Relaxed crystal structures

Sc2SnTe4 (R-3m), relaxed in r2SCAN+rVV10:
{"group": "R-3m", "cell": {"a": 4.223, "c": 41.801}, "sites": [["Sn", "3a", 0, 0, 0], ["Sc", "6c", 0, 0, 0.4251], ["Te", "6c", 0, 0, 0.1269], ["Te", "6c", 0, 0, 0.2864]]}
